Relaxed structures: Cmcm ZrSi2(001) on P-3m1 AgScSe2(10-12)

4 cells of ZrSi2(001) on 3 of AgScSe2(10-12), with [310] along [10-1-1]; the film is strained by +2.8% and −2.1% in the plane and −0.2% along its normal. The learned potential PET-MAD placed the film on the substrate, for up to three pairs of terminations. DFT then relaxed up to 6 Å on each side of the interface, with the rest of the substrate held and the rest of the film rigid, and the same atoms of each slab alone.

The interface (30 Ag, 30 Sc, 60 Se, 56 Si and 28 Zr atoms), relaxed in r2SCAN+rVV10:
204
Lattice="0 9.4193 0 -11.6552 0 0 0 0 50.4" pbc="T T F"
Se -9.713 3.783 7.693
Se -5.828 3.783 7.693
Se -1.943 3.783 7.693
Se -9.712 0.106 8.049
Se -5.827 0.106 8.049
Se -1.942 0.106 8.049
Sc -7.772 1.993 8.153
Sc -3.887 1.993 8.153
Sc -0.002 1.993 8.153
Ag -9.718 6.944 8.379
Ag -5.833 6.944 8.379
Ag -1.948 6.944 8.379
Se -7.772 6.162 10.073
Se -3.887 6.162 10.073
Se -0.002 6.162 10.073
Ag -7.777 9.019 10.191
Ag -3.891 9.019 10.191
Ag -0.006 9.019 10.191
Sc -9.714 4.293 10.307
Sc -5.83 4.293 10.307
Sc -1.944 4.293 10.307
Se -11.654 2.423 10.716
Se -7.769 2.423 10.716
Se -3.884 2.423 10.716
Se -9.713 8.6 12.396
Se -5.828 8.6 12.396
Se -1.942 8.6 12.396
Ag -9.713 2.013 12.709
Ag -5.828 2.013 12.709
Ag -1.942 2.013 12.709
Sc -7.77 6.723 12.709
Sc -3.885 6.723 12.709
Sc 0 6.723 12.709
Se -9.713 4.845 13.023
Se -5.828 4.845 13.023
Se -1.942 4.845 13.023
Se -7.77 1.584 14.75
Se -3.885 1.584 14.75
Se 0 1.584 14.75
Ag -7.77 4.417 15.064
Ag -3.885 4.417 15.064
Ag 0 4.417 15.064
Sc -9.713 9.126 15.064
Sc -5.828 9.126 15.064
Sc -1.942 9.126 15.064
Se -7.77 7.249 15.377
Se -3.885 7.249 15.377
Se 0 7.249 15.377
Se -9.713 3.988 17.104
Se -5.828 3.988 17.104
Se -1.942 3.988 17.104
Sc -7.77 2.111 17.418
Sc -3.885 2.111 17.418
Sc 0 2.111 17.418
Ag -9.713 6.82 17.418
Ag -5.828 6.82 17.418
Ag -1.942 6.82 17.418
Se -9.713 0.233 17.732
Se -5.828 0.233 17.732
Se -1.942 0.233 17.732
Se -7.77 6.391 19.458
Se -3.885 6.391 19.458
Se 0 6.391 19.458
Sc -9.713 4.514 19.772
Sc -5.828 4.514 19.772
Sc -1.942 4.514 19.772
Ag -7.77 9.224 19.772
Ag -3.885 9.224 19.772
Ag 0 9.224 19.772
Se -7.77 2.637 20.086
Se -3.885 2.637 20.086
Se 0 2.637 20.086
Se -9.713 8.795 21.813
Se -5.828 8.795 21.813
Se -1.942 8.795 21.813
Ag -9.713 2.208 22.127
Ag -5.828 2.208 22.127
Ag -1.942 2.208 22.127
Sc -7.77 6.918 22.127
Sc -3.885 6.918 22.127
Sc 0 6.918 22.127
Se -9.713 5.041 22.44
Se -5.828 5.041 22.44
Se -1.942 5.041 22.44
Se -7.77 1.78 24.167
Se -3.885 1.78 24.167
Se 0 1.78 24.167
Ag -7.77 4.612 24.481
Ag -3.885 4.612 24.481
Ag 0 4.612 24.481
Sc -9.713 9.322 24.481
Sc -5.828 9.322 24.481
Sc -1.942 9.322 24.481
Se -11.651 7.449 24.812
Se -7.775 7.467 24.754
Se -3.877 7.458 24.805
Se -1.929 4.178 26.41
Se -9.783 4.212 26.489
Se -5.864 4.232 26.516
Sc -0.013 2.293 26.775
Sc -7.788 2.371 26.758
Sc -3.974 2.357 26.771
Ag -5.863 7.01 26.813
Ag -9.665 7.084 26.826
Ag -1.779 7.14 26.921
Se -9.759 0.484 27.15
Se -5.886 0.464 27.199
Se -1.953 0.496 27.218
Se -3.861 6.723 28.802
Se -7.733 6.769 28.773
Sc -2.163 4.749 28.935
Sc -9.567 4.992 29.061
Se -0.103 6.446 29.152
Se -3.954 2.885 29.325
Se -7.823 3.037 29.341
Ag -8.348 0.02 29.379
Ag -4.426 0.002 29.482
Sc -5.739 4.849 29.599
Se -11.602 2.885 29.722
Ag -1.487 9.03 29.771
Si -0.744 1.518 31.544
Si -3.231 4.32 31.547
Si -6.327 6.755 31.538
Zr -9.316 2.471 31.633
Zr -3.555 7.21 31.578
Si -9.169 9.001 31.641
Zr -0.537 4.89 31.684
Zr -6.419 0.111 31.814
Si -3.692 0.602 31.827
Si -6.564 2.933 31.838
Si -9.452 5.364 31.831
Si -0.871 7.739 31.852
Si -11.269 3.006 33.394
Si -8.04 4.187 33.429
Zr -5.282 4.773 33.386
Zr -11.131 0.042 33.487
Si -8.321 0.753 33.508
Si -5.106 1.859 33.494
Zr -2.402 2.419 33.474
Si -2.463 5.489 33.48
Si -10.916 6.57 33.452
Zr -8.196 7.134 33.499
Si -5.38 7.741 33.488
Si -2.247 8.914 33.5
Zr -6.386 0.15 35.324
Si -3.653 0.668 35.342
Si -0.478 1.846 35.299
Zr -9.315 2.514 35.316
Si -6.561 3.033 35.336
Si -3.386 4.213 35.298
Zr -0.563 4.859 35.304
Si -9.48 5.381 35.323
Si -6.294 6.518 35.32
Zr -3.48 7.213 35.349
Si -0.738 7.739 35.336
Si -9.215 8.906 35.326
Zr -11.135 0.04 37.157
Si -8.304 0.728 37.157
Si -5.126 1.881 37.156
Zr -2.394 2.394 37.157
Si -11.218 3.083 37.157
Si -8.04 4.235 37.156
Zr -5.308 4.749 37.157
Si -2.477 5.438 37.157
Si -10.954 6.59 37.156
Zr -8.221 7.104 37.157
Si -5.39 7.792 37.157
Si -2.213 8.945 37.156
Si -3.639 0.678 38.946
Si -6.552 3.033 38.946
Si -9.466 5.387 38.946
Si -0.725 7.742 38.946
Zr -6.377 0.161 38.963
Si -0.487 1.806 38.989
Zr -9.291 2.516 38.963
Si -3.401 4.161 38.989
Zr -0.55 4.871 38.963
Si -6.315 6.516 38.989
Zr -3.464 7.226 38.963
Si -9.229 8.871 38.989
Si -8.323 0.71 40.802
Si -5.123 1.87 40.839
Si -11.237 3.064 40.802
Si -8.037 4.225 40.839
Si -2.496 5.419 40.802
Si -10.951 6.58 40.839
Si -5.41 7.774 40.802
Si -2.209 8.935 40.839
Zr -11.125 0.061 40.868
Zr -2.384 2.416 40.868
Zr -5.298 4.771 40.868
Zr -8.212 7.126 40.868
Si -3.697 0.597 42.469
Si -6.611 2.952 42.469
Si -9.525 5.307 42.469
Si -0.784 7.662 42.469
Zr -6.409 0.142 42.559
Zr -9.323 2.497 42.559
Zr -0.581 4.851 42.559
Zr -3.495 7.206 42.559
Si -0.363 2.056 42.783
Si -3.277 4.411 42.783
Si -6.191 6.766 42.783
Si -9.104 9.121 42.783

The strained slab of Cmcm ZrSi2(001) alone (56 Si and 28 Zr atoms), relaxed in r2SCAN+rVV10:
84
Lattice="0 9.4193 0 -11.6552 0 0 0 0 25.6" pbc="T T F"
Si -0.387 2.071 7.192
Si -3.301 4.426 7.192
Si -6.214 6.78 7.192
Si -9.128 9.135 7.192
Zr -6.426 0.157 7.372
Si -3.703 0.636 7.419
Zr -9.34 2.512 7.372
Si -6.616 2.991 7.419
Zr -0.599 4.866 7.372
Si -9.53 5.345 7.419
Zr -3.513 7.221 7.372
Si -0.789 7.7 7.419
Zr -11.131 0.104 9.078
Si -8.318 0.755 9.143
Si -5.136 1.891 9.074
Zr -2.39 2.458 9.078
Si -11.231 3.11 9.143
Si -8.05 4.245 9.074
Zr -5.304 4.813 9.078
Si -2.49 5.465 9.143
Si -10.963 6.6 9.074
Zr -8.217 7.168 9.078
Si -5.404 7.82 9.143
Si -2.222 8.955 9.074
Zr -6.403 0.179 10.979
Si -3.657 0.706 10.961
Si -0.499 1.854 10.953
Zr -9.316 2.534 10.979
Si -6.571 3.061 10.961
Si -3.413 4.209 10.953
Zr -0.575 4.889 10.979
Si -9.485 5.416 10.961
Si -6.327 6.564 10.953
Zr -3.489 7.244 10.979
Si -0.743 7.77 10.961
Si -9.241 8.919 10.953
Zr -11.147 0.072 12.802
Si -8.316 0.76 12.802
Si -5.138 1.913 12.8
Zr -2.405 2.426 12.802
Si -11.23 3.115 12.802
Si -8.052 4.268 12.8
Zr -5.319 4.781 12.802
Si -2.488 5.47 12.802
Si -10.966 6.622 12.8
Zr -8.233 7.136 12.802
Si -5.402 7.824 12.802
Si -2.224 8.977 12.8
Zr -6.389 0.193 14.608
Si -3.65 0.71 14.591
Si -0.499 1.838 14.634
Zr -9.303 2.548 14.608
Si -6.564 3.065 14.591
Si -3.413 4.193 14.634
Zr -0.561 4.903 14.608
Si -9.478 5.42 14.591
Si -6.327 6.548 14.634
Zr -3.475 7.258 14.608
Si -0.737 7.774 14.591
Si -9.241 8.903 14.634
Si -8.335 0.742 16.447
Si -11.249 3.096 16.447
Si -2.508 5.451 16.447
Si -5.421 7.806 16.447
Zr -11.137 0.094 16.512
Si -5.135 1.902 16.483
Zr -2.396 2.448 16.512
Si -8.049 4.257 16.483
Zr -5.31 4.803 16.512
Si -10.963 6.612 16.483
Zr -8.223 7.158 16.512
Si -2.221 8.967 16.483
Si -3.709 0.629 18.114
Si -6.623 2.984 18.114
Si -9.537 5.339 18.114
Si -0.795 7.694 18.114
Zr -6.421 0.174 18.203
Zr -9.335 2.529 18.203
Zr -0.593 4.883 18.203
Zr -3.507 7.238 18.203
Si -0.375 2.088 18.428
Si -3.289 4.443 18.428
Si -6.202 6.798 18.428
Si -9.116 9.153 18.428
